Relaxed surfaces of Ag3Au3Ge10P12 (R3m)

Miller indices refer to the conventional cell with roughly a = 14.6 Å, c = 8.9 Å. A slab's termination, or an adsorbate's site, needn't be the most stable one. Unless it was free, the lattice is the bulk crystal's, which may come from another functional.

A (21-31) slab (9 Ag, 9 Au, 30 Ge and 36 P atoms), relaxed in r2SCAN+rVV10 with the first 28 atoms held:
84
Lattice="8.922 0 0 0.0513 14.517 0 0 0 26.4802" pbc="T T F"
Ge 1.739 4.192 11.441
Au 1.778 7.407 11.403
Ge 1.741 10.358 11.47
P 8.26 7.251 11.611
P 8.33 3.531 11.826
P 8.326 11.011 11.85
Ag 1.128 0.082 12.287
Ge 7.465 5.44 12.844
P 5.15 5.557 12.817
P 5.147 8.919 12.801
Ge 7.472 9.082 12.819
P 5.269 1.66 12.906
P 5.289 12.815 12.897
Au 7.709 1.557 13.144
Ag 7.775 13.178 13.108
P 2.156 3.521 13.764
P 2.399 7.24 13.771
P 2.169 11.002 13.801
Ge 4.481 3.617 13.897
Ge 4.486 10.875 13.883
Ge 3.818 14.496 13.874
Ge 4.731 7.234 14.535
Ag 1.179 13.17 14.749
Au 1.113 1.549 14.785
Ge 1.495 5.43 14.927
Ge 1.534 9.071 14.924
P 8.141 9.106 15.039
P 8.1 5.422 15.077
P 1.994 14.475 7.103
P 2.307 3.713 7.469
P 2.237 10.741 7.46
Ge 4.343 11.821 7.533
Ge 4.312 2.592 7.579
Au 4.239 14.467 7.788
P 8.257 5.418 8.305
P 8.364 9.061 8.335
P 8.008 1.682 8.525
Ge 1.412 1.81 8.462
Ge 1.426 12.667 8.498
P 8.019 12.801 8.523
Ag 4.809 7.286 8.747
Ag 1.726 5.684 9.009
Au 1.76 8.962 9.075
Ge 7.308 7.235 9.362
P 5.154 3.762 9.524
Ge 7.509 3.668 9.61
P 5.162 10.761 9.567
Ge 7.541 10.823 9.632
P 5.486 14.509 9.757
Ge 7.84 14.503 10.251
Ge 4.444 1.877 10.741
Ag 3.906 5.649 10.691
Au 3.953 8.956 10.681
P 2.122 1.861 10.755
P 2.13 12.687 10.793
Ge 4.456 12.661 10.755
Ge 7.782 11.45 15.634
P 5.274 0.016 15.71
Au 7.712 0.25 15.657
Ge 7.652 3.102 15.779
P 5.329 3.694 16.091
Ag 6.792 7.272 16.07
P 5.441 10.865 16.058
Au 4.547 8.781 16.873
Ge 4.476 1.735 17.033
P 2.154 1.773 17.012
Ag 4.543 5.894 17.023
P 2.206 12.755 17.017
Ge 4.495 12.798 16.989
P 2.089 5.505 17.195
P 2.189 9.014 17.183
P 8.503 0.185 17.998
P 8.28 10.872 17.974
P 8.077 3.566 18.083
Au 7.594 8.605 18.273
Ag 7.441 5.897 18.354
Ge 0.968 7.29 18.381
Ge 1.515 3.567 18.493
Ge 1.716 10.962 18.54
Ge 7.39 12.896 18.554
Ge 1.931 14.509 18.657
P 5.193 1.151 19.199
P 5.243 13.442 19.178
Ge 7.561 1.743 19.53

A (21-31) slab (9 Ag, 9 Au, 30 Ge and 36 P atoms), relaxed in r2SCAN+rVV10 with the first 35 atoms held:
84
Lattice="8.922 0 0 0.0513 14.517 0 0 0 27.893" pbc="T T F"
Ge 1.739 4.192 11.441
Au 1.778 7.407 11.403
Ge 1.741 10.358 11.47
P 8.26 7.251 11.611
P 8.33 3.531 11.826
P 8.326 11.011 11.85
Ag 1.128 0.082 12.287
Ge 7.465 5.44 12.844
P 5.15 5.557 12.817
P 5.147 8.919 12.801
Ge 7.472 9.082 12.819
P 5.269 1.66 12.906
P 5.289 12.815 12.897
Au 7.709 1.557 13.144
Ag 7.775 13.178 13.108
P 2.156 3.521 13.764
P 2.399 7.24 13.771
P 2.169 11.002 13.801
Ge 4.481 3.617 13.897
Ge 4.486 10.875 13.883
Ge 3.818 14.496 13.874
Ge 4.731 7.234 14.535
Ag 1.179 13.17 14.749
Au 1.113 1.549 14.785
Ge 1.495 5.43 14.927
Ge 1.534 9.071 14.924
P 8.141 9.106 15.039
P 8.1 5.422 15.077
Au 7.709 0.128 15.606
Ge 7.722 11.43 15.644
Ge 7.672 3.078 15.673
P 5.32 14.489 15.814
P 5.391 10.768 16.028
P 5.335 3.732 16.053
Ag 7.11 7.32 16.49
P 1.955 14.47 7.118
P 2.241 3.73 7.542
P 2.135 10.705 7.521
Ge 4.255 2.63 7.642
Ge 4.247 11.785 7.589
Au 4.194 14.467 7.805
P 8.232 5.48 8.409
P 8.225 8.966 8.413
P 7.984 1.665 8.546
Ge 1.38 1.793 8.492
Ge 1.377 12.669 8.523
P 7.974 12.79 8.541
Au 1.645 8.931 9.131
Ag 1.753 5.65 9.159
Ge 7.049 7.165 9.526
Ge 7.496 3.661 9.613
P 5.145 3.806 9.568
P 5.115 10.752 9.61
Ge 7.494 10.804 9.644
P 5.411 0.002 9.758
Ag 4.49 6.169 10.314
Ge 7.808 14.489 10.27
Au 3.949 8.886 10.596
Ge 4.431 1.895 10.747
P 2.113 1.854 10.778
P 2.103 12.698 10.811
Ge 4.425 12.677 10.763
Au 4.554 8.669 16.764
P 2.112 1.737 17
Ge 4.44 1.814 17.039
Ag 4.63 5.894 16.997
P 2.192 12.735 17.023
Ge 4.505 12.667 17.074
P 2.157 5.479 17.189
P 2.22 8.995 17.181
P 8.244 3.644 18.043
P 8.356 10.846 18.012
P 8.305 14.481 18.05
Ge 1.653 3.539 18.512
Ge 1.18 7.256 18.495
Ge 1.763 10.942 18.545
Au 7.872 8.616 18.643
Ge 1.836 14.491 18.645
Ag 7.618 5.9 18.693
Ge 7.158 1.833 18.838
Ge 7.244 12.621 18.883
P 4.985 2.233 19.3
P 5.066 12.215 19.32
Ag 4.386 14.482 19.749

A (10-10) slab (9 Ag, 9 Au, 30 Ge and 36 P atoms), relaxed in r2SCAN+rVV10 with the first 28 atoms held:
84
Lattice="8.8706 0 0 0 14.58 0 0 0 26.569" pbc="T T F"
P 5.058 5.417 11.409
P 5.058 9.163 11.409
Ge 7.385 5.464 11.526
Ge 7.385 9.116 11.526
Au 7.235 1.423 11.773
Au 7.235 13.157 11.773
Ge 1.686 7.29 11.932
Ge 0.816 0 12.595
Ge 1.471 3.633 12.606
Ge 1.471 10.947 12.606
P 8.015 3.555 12.706
P 8.235 7.29 12.675
P 8.015 11.025 12.706
Ag 4.85 1.423 13.417
Ag 4.85 13.157 13.417
P 2.303 1.692 13.572
P 2.303 12.888 13.572
Ge 4.428 5.484 13.652
P 2.101 5.609 13.67
P 2.101 8.971 13.67
Ge 4.428 9.096 13.652
Au 7.235 0 14.238
P 5.278 3.576 14.659
P 5.278 11.004 14.659
P 5.26 7.29 14.85
Ge 7.599 4.219 15.031
Ge 7.599 10.361 15.031
Ag 7.806 7.29 15.16
Ge 4.387 1.745 7.224
Ge 4.387 12.835 7.224
P 2.075 1.128 7.254
P 2.075 13.452 7.254
Ge 7.731 0 7.831
Ge 7.463 3.564 7.981
Ge 7.463 11.016 7.981
Ge 6.834 7.29 8.098
Au 4.523 5.927 8.205
Au 4.523 8.653 8.205
P 5.389 0 8.335
P 5.098 3.628 8.438
P 5.098 10.952 8.438
P 8.031 5.524 9.275
P 8.031 9.056 9.275
Ag 1.62 5.851 9.439
Ag 1.62 8.729 9.439
Ge 1.454 1.71 9.465
P 8.003 1.765 9.484
P 8.003 12.815 9.484
Ge 1.454 12.87 9.465
P 2.333 3.649 10.408
P 2.333 10.931 10.408
Au 3.789 7.29 10.492
P 2.309 0 10.741
Ge 4.66 3.068 10.737
Ge 4.66 11.512 10.737
Ag 4.853 0 10.874
Ge 1.462 1.846 15.728
P 8.004 1.861 15.695
Ge 1.462 12.734 15.728
P 8.004 12.719 15.695
Au 0.903 5.441 15.789
Au 0.903 9.139 15.789
Ge 4.766 0 16.187
P 2.424 0 16.747
Ge 4.49 3.695 16.876
Ge 4.49 10.885 16.876
P 2.133 3.709 16.975
P 2.133 10.871 16.975
Ge 4.432 7.29 17.099
Au 1.998 7.29 17.382
Ag 7.591 5.541 17.495
Ag 7.591 9.039 17.495
P 5.01 1.688 17.924
P 5.01 12.892 17.924
Ge 7.334 1.807 18.01
Ge 7.334 12.773 18.01
P 5.201 5.438 18.22
P 5.201 9.142 18.22
Ag 1.384 0 18.907
Ge 1.343 2.638 19.012
Ge 1.343 11.942 19.012
P 8.152 3.674 19.095
P 8.152 10.906 19.095
P 7.894 0 19.353

A (01-12) slab (9 Ag, 9 Au, 30 Ge and 36 P atoms), relaxed in r2SCAN+rVV10 with the first 31 atoms held:
84
Lattice="8.922 0 0 0 14.58 0 0 0 26.6058" pbc="T T F"
Ag 7.724 0 11.037
P 8.087 5.417 11.385
P 8.087 9.163 11.385
Ge 1.49 5.484 11.534
Ge 1.49 9.096 11.534
Ag 1.128 1.423 11.854
Ag 1.128 13.157 11.854
Ge 4.681 7.29 11.96
Ge 3.767 0 12.561
Ge 4.474 3.657 12.582
Ge 4.474 10.923 12.582
P 2.158 3.576 12.67
P 2.344 7.29 12.716
P 2.158 11.004 12.67
P 5.269 1.681 13.529
P 5.269 12.899 13.529
Au 7.709 1.423 13.559
Ge 7.426 5.464 13.619
Ge 7.426 9.116 13.619
Au 7.709 13.157 13.559
P 5.109 5.598 13.687
P 5.109 8.982 13.687
Au 1.113 0 14.376
P 8.33 3.555 14.604
P 8.33 11.025 14.604
P 8.228 7.29 14.802
Ge 1.739 4.219 14.983
Ge 1.739 10.361 14.983
Ag 1.793 7.29 15.221
P 2.156 1.873 15.569
P 2.156 12.707 15.569
P 5.115 1.122 7.258
P 5.115 13.458 7.258
Ge 7.326 1.708 7.634
Ge 7.326 12.872 7.634
Ge 1.893 0 7.825
Ge 1.636 3.569 7.92
Ge 1.636 11.011 7.92
Ag 7.243 5.921 8.15
Ag 7.243 8.659 8.15
Ge 0.882 7.29 8.218
P 8.161 3.681 8.367
P 8.161 10.899 8.367
P 8.5 0 8.498
P 2.153 5.525 9.276
P 2.153 9.055 9.276
Ge 4.391 1.743 9.489
P 2.089 1.768 9.48
Au 4.558 5.881 9.529
Au 4.558 8.699 9.529
P 2.089 12.812 9.48
Ge 4.391 12.837 9.489
P 5.332 3.701 10.358
P 5.332 10.879 10.358
Au 6.828 7.29 10.471
P 5.251 0 10.714
Ge 7.676 3.064 10.694
Ge 7.676 11.516 10.694
Ge 4.488 1.859 15.711
Ge 4.488 12.721 15.711
Ag 3.887 5.492 15.804
Ag 3.887 9.088 15.804
Ge 7.793 0 16.217
P 5.441 0 16.73
P 5.224 3.729 16.94
Ge 7.592 3.7 16.856
P 5.224 10.851 16.94
Ge 7.592 10.88 16.856
Ge 7.165 7.29 17.054
Au 4.662 7.29 17.617
Au 1.842 5.898 17.707
Au 1.842 8.682 17.707
P 8.081 1.71 17.926
Ge 1.475 1.817 17.882
Ge 1.475 12.763 17.882
P 8.081 12.87 17.926
P 8.359 5.538 18.104
P 8.359 9.042 18.104
Ag 4.375 0 18.87
Ge 4.342 2.686 18.926
P 2.283 3.76 18.902
P 2.283 10.82 18.902
Ge 4.342 11.894 18.926
P 2.011 0 19.253

A (01-12) slab (9 Ag, 9 Au, 30 Ge and 36 P atoms), relaxed in r2SCAN+rVV10 with the first 31 atoms held:
84
Lattice="8.922 0 0 0 14.58 0 0 0 26.6058" pbc="T T F"
Ag 7.724 0 11.037
P 8.087 5.417 11.385
P 8.087 9.163 11.385
Ge 1.49 5.484 11.534
Ge 1.49 9.096 11.534
Ag 1.128 1.423 11.854
Ag 1.128 13.157 11.854
Ge 4.681 7.29 11.96
Ge 3.767 0 12.561
Ge 4.474 3.657 12.582
Ge 4.474 10.923 12.582
P 2.158 3.576 12.67
P 2.344 7.29 12.716
P 2.158 11.004 12.67
P 5.269 1.681 13.529
P 5.269 12.899 13.529
Au 7.709 1.423 13.559
Ge 7.426 5.464 13.619
Ge 7.426 9.116 13.619
Au 7.709 13.157 13.559
P 5.109 5.598 13.687
P 5.109 8.982 13.687
Au 1.113 0 14.376
P 8.33 3.555 14.604
P 8.33 11.025 14.604
P 8.228 7.29 14.802
Ge 1.739 4.219 14.983
Ge 1.739 10.361 14.983
Ag 1.793 7.29 15.221
P 2.156 1.873 15.569
P 2.156 12.707 15.569
P 5.114 1.123 7.26
P 5.114 13.457 7.26
Ge 7.353 1.705 7.554
Ge 7.353 12.875 7.554
Ge 1.878 0 7.827
Ge 1.629 3.565 7.932
Ge 1.629 11.015 7.932
Ag 7.272 5.916 8.164
Ge 0.891 7.29 8.215
Ag 7.272 8.664 8.164
P 8.164 3.663 8.388
P 8.164 10.917 8.388
P 8.483 0 8.501
P 2.156 5.524 9.278
P 2.156 9.056 9.278
Ge 4.396 1.74 9.48
P 2.092 1.765 9.484
Au 4.557 5.877 9.531
Au 4.557 8.703 9.531
P 2.092 12.815 9.484
Ge 4.396 12.84 9.48
P 5.335 3.696 10.361
P 5.335 10.884 10.361
Au 6.82 7.29 10.472
P 5.247 0 10.715
Ge 7.675 3.068 10.705
Ge 7.675 11.512 10.705
Ge 4.488 1.863 15.708
Ge 4.488 12.717 15.708
Ag 3.89 5.49 15.802
Ag 3.89 9.09 15.802
Ge 7.791 0 16.22
P 5.44 0 16.725
P 5.225 3.728 16.944
Ge 7.592 3.705 16.854
P 5.225 10.852 16.944
Ge 7.592 10.875 16.854
Ge 7.165 7.29 17.052
Au 4.662 7.29 17.613
Au 1.85 5.892 17.702
Au 1.85 8.688 17.702
P 8.087 1.71 17.918
Ge 1.484 1.82 17.881
Ge 1.484 12.76 17.881
P 8.087 12.87 17.918
P 8.364 5.539 18.098
P 8.364 9.041 18.098
Ag 4.388 0 18.875
Ge 4.358 2.681 18.932
P 2.298 3.757 18.901
P 2.298 10.823 18.901
Ge 4.358 11.899 18.932
P 2.021 0 19.245

A (40-41) slab (12 Ag, 12 Au, 40 Ge and 48 P atoms), relaxed in r2SCAN+rVV10 with the first 56 atoms held:
112
Lattice="14.5171 0 0 7.1955 12.6084 0 0 0 24.9028" pbc="T T F"
P 14.558 4.343 10.174
P 10.988 10.491 10.174
P 18.025 10.467 10.204
P 1.747 1.014 10.277
P 12.901 1.006 10.257
P 7.268 10.706 10.257
P 5.643 1.11 10.404
P 9.005 1.094 10.39
P 10.798 4.314 10.417
P 3.761 4.35 10.404
P 9.099 7.24 10.417
P 5.414 7.279 10.39
Ge 11.443 6.645 10.839
Au 14.394 6.713 10.791
Ge 17.609 6.674 10.818
Au 12.964 9.174 10.791
Ag 15.861 9.21 10.766
Ge 14.525 11.986 10.818
Ge 12.73 3.192 11.048
Ge 9.082 9.475 11.048
Ge 3.689 0.031 11.074
Ge 10.948 0.016 11.054
Ge 1.855 3.189 11.074
Ge 5.44 9.5 11.054
Au 5.737 3.332 11.443
Ag 8.634 3.367 11.417
Ag 7.204 5.829 11.417
Ge 0.071 0.041 11.755
P 7.331 0.147 13.148
P 3.761 6.295 13.148
P 10.798 6.27 13.178
P 14.558 6.51 13.231
P 12.87 9.418 13.231
P 16.232 9.426 13.251
P 3.571 0.117 13.391
P 11.051 0.154 13.378
P 1.871 3.043 13.391
P 12.704 3.082 13.364
P 5.611 9.522 13.378
P 8.974 9.506 13.364
Ag 8.634 5.013 13.74
Ge 4.216 2.448 13.813
Au 7.167 2.516 13.765
Ge 10.382 2.477 13.792
Au 5.737 4.977 13.765
Ge 7.298 7.789 13.792
Ge 12.73 5.304 14.028
Ge 16.372 5.278 14.022
Ge 10.916 8.428 14.028
Ge 18.175 8.442 14.048
Ge 12.699 11.604 14.022
Ge 16.341 11.601 14.048
Ag 14.494 1.633 14.391
Au 20.223 11.743 14.417
Ag 8.602 11.779 14.391
Ge 14.556 8.453 14.729
P 3.767 2.188 6.872
P 16.525 5.489 6.956
P 12.634 5.554 7.042
P 11.086 8.22 7.042
P 12.958 11.632 6.956
P 11.003 2.081 7.054
P 7.261 8.524 7.054
P 18.034 8.453 7.133
P 16.28 11.473 7.133
P 7.339 2.27 7.231
P 5.609 5.248 7.231
P 9.025 5.241 7.225
Ag 1.939 1.126 7.933
Ge 14.62 4.805 7.883
Ge 11.42 10.316 7.883
Ge 18.379 10.673 7.863
Au 12.401 0.376 7.971
Ge 9.139 1.033 8.017
Ge 5.493 1.115 8.025
Ge 3.691 4.218 8.025
Ge 5.427 7.426 8.017
Au 6.474 10.584 7.971
Ge 10.95 4.203 8.075
Ge 9.078 7.427 8.075
Ag 16.022 7.584 8.399
Ag 14.528 10.156 8.399
Au 12.938 7.513 8.507
Ge 7.316 4.248 8.592
P 3.644 2.116 16.144
P 7.317 2.189 16.171
P 10.969 2.172 16.154
P 5.528 5.27 16.171
P 7.323 8.45 16.154
P 9.12 5.296 16.268
P 12.872 5.128 16.369
P 16.277 5.12 16.356
P 10.834 8.638 16.369
P 18.244 8.604 16.382
P 12.515 11.599 16.356
P 16.516 11.581 16.382
Ag 1.476 0.857 16.607
Au 13.011 0.895 16.562
Au 12.896 7.489 16.605
Au 7.227 10.857 16.562
Ge 18.868 10.957 16.628
Ge 14.573 3.449 16.75
Ag 16.025 7.551 16.716
Ag 14.501 10.175 16.716
Ge 10.218 10.948 16.75
Ge 5.477 1.184 17.282
Ge 9.146 1.184 17.286
Ge 3.743 4.17 17.282
Ge 5.562 7.356 17.286
Ge 10.91 4.196 17.376
Ge 9.052 7.395 17.376
Ge 7.312 4.246 17.53

A (0001) slab (12 Ag, 12 Au, 40 Ge and 48 P atoms), relaxed in r2SCAN+rVV10 with the first 56 atoms held:
112
Lattice="14.58 0 0 7.29 12.6267 0 0 0 24.7758" pbc="T T F"
Ge 7.29 4.209 10.157
Au 13.157 7.596 10.662
Au 16.003 7.596 10.662
Au 14.58 10.061 10.662
Ge 5.484 1.057 10.812
Ge 9.096 1.057 10.812
Ge 3.657 4.22 10.812
Ge 10.923 4.22 10.812
Ge 5.464 7.349 10.812
Ge 9.116 7.349 10.812
Ge 14.58 3.546 11.027
Ge 10.361 10.854 11.027
Ge 18.799 10.854 11.027
Ag 1.423 0.822 11.234
Ag 13.157 0.822 11.234
Ag 7.29 10.983 11.234
P 12.899 5.284 11.442
P 16.261 5.284 11.442
P 11.025 8.529 11.442
P 18.135 8.529 11.442
P 12.707 11.441 11.442
P 16.453 11.441 11.442
P 7.29 2.255 11.645
P 5.598 5.186 11.645
P 8.982 5.186 11.645
P 3.576 2.064 11.662
P 11.004 2.064 11.662
P 7.29 8.498 11.662
Ge 14.58 8.418 13.114
Au 14.58 1.643 13.619
Au 8.713 11.805 13.619
Au 20.447 11.805 13.619
Ge 12.774 5.266 13.769
Ge 16.386 5.266 13.769
Ge 10.947 8.429 13.769
Ge 18.213 8.429 13.769
Ge 12.754 11.558 13.769
Ge 16.406 11.558 13.769
Ge 4.219 2.436 13.984
Ge 10.361 2.436 13.984
Ge 7.29 7.755 13.984
Ag 7.29 2.565 14.191
Ag 5.867 5.031 14.191
Ag 8.713 5.031 14.191
P 3.555 0.111 14.399
P 11.025 0.111 14.399
P 1.873 3.023 14.399
P 12.707 3.023 14.399
P 5.609 9.493 14.399
P 8.971 9.493 14.399
P 7.29 0.08 14.619
P 3.714 6.273 14.619
P 10.866 6.273 14.619
P 14.58 6.464 14.601
P 12.888 9.395 14.601
P 16.272 9.395 14.601
Ge 0 0 7.32
Ge 12.837 3.091 7.59
Ge 16.323 3.091 7.59
Ge 9.096 9.572 7.59
Ge 20.064 9.572 7.59
Ge 10.839 12.59 7.59
Ge 18.321 12.59 7.59
Au 5.684 3.282 8.26
Au 8.896 3.282 8.26
Au 7.29 6.063 8.26
Ge 11.654 6.729 8.307
Ge 17.506 6.729 8.307
Ge 14.58 11.796 8.307
Ag 14.58 6.688 8.412
Ag 13.082 9.282 8.412
Ag 16.078 9.282 8.412
P 5.581 0.9 8.478
P 8.999 0.9 8.478
P 3.57 4.383 8.478
P 11.01 4.383 8.478
P 5.279 7.343 8.478
P 9.301 7.343 8.478
P 1.774 1.024 8.717
P 12.806 1.024 8.717
P 14.58 4.195 8.712
P 10.923 10.529 8.712
P 18.237 10.529 8.712
P 7.29 10.578 8.717
Au 5.846 3.375 16.565
Au 8.734 3.375 16.565
Au 7.29 5.876 16.565
Ge 0 0 16.802
Ge 12.734 3.243 16.774
Ge 16.426 3.243 16.774
Ge 9.175 9.406 16.774
Ge 19.985 9.406 16.774
Ge 11.022 12.604 16.774
Ge 18.138 12.604 16.774
Ge 11.167 6.447 16.988
Ag 14.58 6.37 16.993
Ge 17.993 6.447 16.988
Ag 12.806 9.442 16.993
Ag 16.354 9.442 16.993
Ge 14.58 12.359 16.988
P 1.853 1.07 17.641
P 12.727 1.07 17.641
P 7.29 10.488 17.641
P 5.53 1.187 17.664
P 9.05 1.187 17.664
P 3.793 4.196 17.664
P 10.787 4.196 17.664
P 5.553 7.244 17.664
P 9.027 7.244 17.664
P 14.58 4.133 17.901
P 10.87 10.56 17.901
P 18.29 10.56 17.901

A (0001) slab (12 Ag, 12 Au, 40 Ge and 48 P atoms), relaxed in r2SCAN+rVV10 with the first 56 atoms held:
112
Lattice="14.58 0 0 7.29 12.6267 0 0 0 24.7758" pbc="T T F"
Ge 7.29 4.209 10.157
Au 13.157 7.596 10.662
Au 16.003 7.596 10.662
Au 14.58 10.061 10.662
Ge 5.484 1.057 10.812
Ge 9.096 1.057 10.812
Ge 3.657 4.22 10.812
Ge 10.923 4.22 10.812
Ge 5.464 7.349 10.812
Ge 9.116 7.349 10.812
Ge 14.58 3.546 11.027
Ge 10.361 10.854 11.027
Ge 18.799 10.854 11.027
Ag 1.423 0.822 11.234
Ag 13.157 0.822 11.234
Ag 7.29 10.983 11.234
P 12.899 5.284 11.442
P 16.261 5.284 11.442
P 11.025 8.529 11.442
P 18.135 8.529 11.442
P 12.707 11.441 11.442
P 16.453 11.441 11.442
P 7.29 2.255 11.645
P 5.598 5.186 11.645
P 8.982 5.186 11.645
P 3.576 2.064 11.662
P 11.004 2.064 11.662
P 7.29 8.498 11.662
Ge 14.58 8.418 13.114
Au 14.58 1.643 13.619
Au 8.713 11.805 13.619
Au 20.447 11.805 13.619
Ge 12.774 5.266 13.769
Ge 16.386 5.266 13.769
Ge 10.947 8.429 13.769
Ge 18.213 8.429 13.769
Ge 12.754 11.558 13.769
Ge 16.406 11.558 13.769
Ge 4.219 2.436 13.984
Ge 10.361 2.436 13.984
Ge 7.29 7.755 13.984
Ag 7.29 2.565 14.191
Ag 5.867 5.031 14.191
Ag 8.713 5.031 14.191
P 3.555 0.111 14.399
P 11.025 0.111 14.399
P 1.873 3.023 14.399
P 12.707 3.023 14.399
P 5.609 9.493 14.399
P 8.971 9.493 14.399
P 7.29 0.08 14.619
P 3.714 6.273 14.619
P 10.866 6.273 14.619
P 14.58 6.464 14.601
P 12.888 9.395 14.601
P 16.272 9.395 14.601
Ge 0 0 7.371
Ge 12.833 3.106 7.592
Ge 16.327 3.106 7.592
Ge 9.106 9.561 7.592
Ge 20.054 9.561 7.592
Ge 10.853 12.587 7.592
Ge 18.307 12.587 7.592
Au 5.695 3.288 8.255
Au 8.885 3.288 8.255
Au 7.29 6.051 8.255
Ge 11.657 6.73 8.29
Ge 17.503 6.73 8.29
Ge 14.58 11.793 8.29
Ag 14.58 6.695 8.406
Ag 13.088 9.279 8.406
Ag 16.072 9.279 8.406
P 5.587 0.903 8.478
P 8.993 0.903 8.478
P 3.575 4.387 8.478
P 11.005 4.387 8.478
P 5.278 7.337 8.478
P 9.302 7.337 8.478
P 1.794 1.036 8.711
P 12.786 1.036 8.711
P 14.58 4.202 8.712
P 10.929 10.526 8.712
P 18.231 10.526 8.712
P 7.29 10.555 8.711
Au 5.857 3.382 16.549
Au 8.723 3.382 16.549
Au 7.29 5.863 16.549
Ge 12.736 3.25 16.761
Ge 16.425 3.25 16.761
Ge 9.182 9.404 16.761
Ge 19.978 9.404 16.761
Ge 11.027 12.599 16.761
Ge 18.133 12.599 16.761
Ge 0 0 16.897
Ge 11.314 6.532 16.97
Ge 17.846 6.532 16.97
Ge 14.58 12.189 16.97
Ag 14.58 6.713 17.066
Ag 13.104 9.27 17.066
Ag 16.056 9.27 17.066
P 5.58 1.142 17.58
P 9 1.142 17.58
P 3.779 4.261 17.58
P 10.801 4.261 17.58
P 5.489 7.223 17.58
P 9.091 7.223 17.58
P 1.871 1.08 17.666
P 12.709 1.08 17.666
P 14.58 4.307 17.675
P 7.29 10.466 17.666
P 11.02 10.473 17.675
P 18.14 10.473 17.675

A (11-20) slab (12 Ag, 12 Au, 40 Ge and 48 P atoms), relaxed in r2SCAN+rVV10:
112
Lattice="8.922 0 0 3.0424 16.7385 0 0 0 28.98" pbc="T T F"
P 6.693 6.304 7.026
Ge 3.847 0.796 7.172
P 6 1.669 7.248
Ge 8.187 4.582 7.582
Au 2.144 2.448 7.932
Ag 4.312 6.478 7.853
Ag 1.68 5.107 8.639
P 3.853 11.481 8.646
Ge 4.306 15.374 8.614
P 9.842 7.42 8.664
Ge 4.432 9.128 8.708
P 6.723 15.681 8.763
Ge 7.536 7.37 8.881
Ge 7.345 1.057 9.031
P 6.659 3.334 8.984
Au 4.23 3.889 8.977
P 6.744 9.535 9.007
P 0.733 0.934 9.111
Ag 8.12 13.627 9.132
Au 10.541 11.88 9.298
Ge 10.33 14.276 10.381
Ge 4.404 5.962 10.509
Ge 1.514 8.212 10.73
Ge 4.446 12.369 10.714
P 3.587 2.081 10.756
P 0.846 3.973 10.805
P 3.824 8.258 10.847
P 9.497 10.358 10.794
P 6.778 12.318 10.775
P 3.736 14.612 10.839
Ge 7.405 16.626 10.763
P 6.721 6.364 10.938
P 9.729 16.572 10.886
Ge 7.482 4.192 10.997
Ge 7.16 9.991 11.333
Ge 1.236 1.637 11.401
P 9.784 13.629 12.648
Ge 4.48 2.999 12.684
Ge 1.508 5.138 12.697
P 3.847 5.241 12.718
Ge 10.446 11.381 12.665
Ge 7.443 13.49 12.66
P 6.797 2.966 12.831
P 9.678 7.332 12.785
P 3.839 11.359 12.754
P 6.662 15.677 12.781
Au 7.242 7.475 13.043
Ag 4.779 9.009 13.049
Ag 7.756 0.597 13.05
Au 4.224 15.592 13.055
Ag 1.166 1.416 14.49
P 3.658 1.824 14.49
P 9.561 3.946 14.49
Ge 7.211 4.678 14.49
Au 5.045 6.471 14.49
Ge 2.218 8.319 14.49
Ag 7.117 9.917 14.49
P 9.642 10.226 14.49
P 6.595 12.353 14.49
Ge 4.259 13.041 14.49
Au 10.859 14.809 14.49
Ge 8.159 16.63 14.49
Ag 7.756 0.597 15.93
Au 7.242 7.475 15.937
Ag 4.779 9.009 15.931
Au 4.224 15.592 15.925
P 6.797 2.966 16.149
P 9.678 7.332 16.195
P 3.839 11.359 16.226
P 6.662 15.677 16.199
Ge 4.48 2.999 16.296
Ge 1.508 5.138 16.283
P 3.847 5.241 16.262
Ge 10.446 11.381 16.315
Ge 7.443 13.49 16.32
P 9.784 13.629 16.332
Ge 1.236 1.637 17.579
Ge 7.16 9.991 17.647
Ge 7.482 4.192 17.983
P 6.721 6.364 18.042
P 3.824 8.258 18.133
P 3.736 14.612 18.141
P 9.729 16.572 18.094
P 3.587 2.081 18.224
P 0.846 3.973 18.175
P 9.497 10.358 18.186
P 6.778 12.318 18.205
Ge 7.405 16.626 18.217
Ge 1.514 8.212 18.25
Ge 4.446 12.369 18.266
Ge 4.404 5.962 18.471
Ge 10.33 14.276 18.599
Au 10.541 11.88 19.682
Ag 8.12 13.627 19.848
P 0.733 0.934 19.869
Ge 7.345 1.057 19.949
P 6.659 3.334 19.996
Au 4.23 3.889 20.003
P 6.744 9.535 19.973
Ge 7.536 7.37 20.099
P 6.723 15.681 20.217
Ag 1.68 5.107 20.341
P 9.842 7.42 20.316
Ge 4.432 9.128 20.272
P 3.853 11.481 20.334
Ge 4.306 15.374 20.366
Au 2.144 2.448 21.048
Ag 4.312 6.478 21.127
Ge 8.187 4.582 21.398
P 6 1.669 21.732
Ge 3.847 0.796 21.808
P 6.693 6.304 21.954
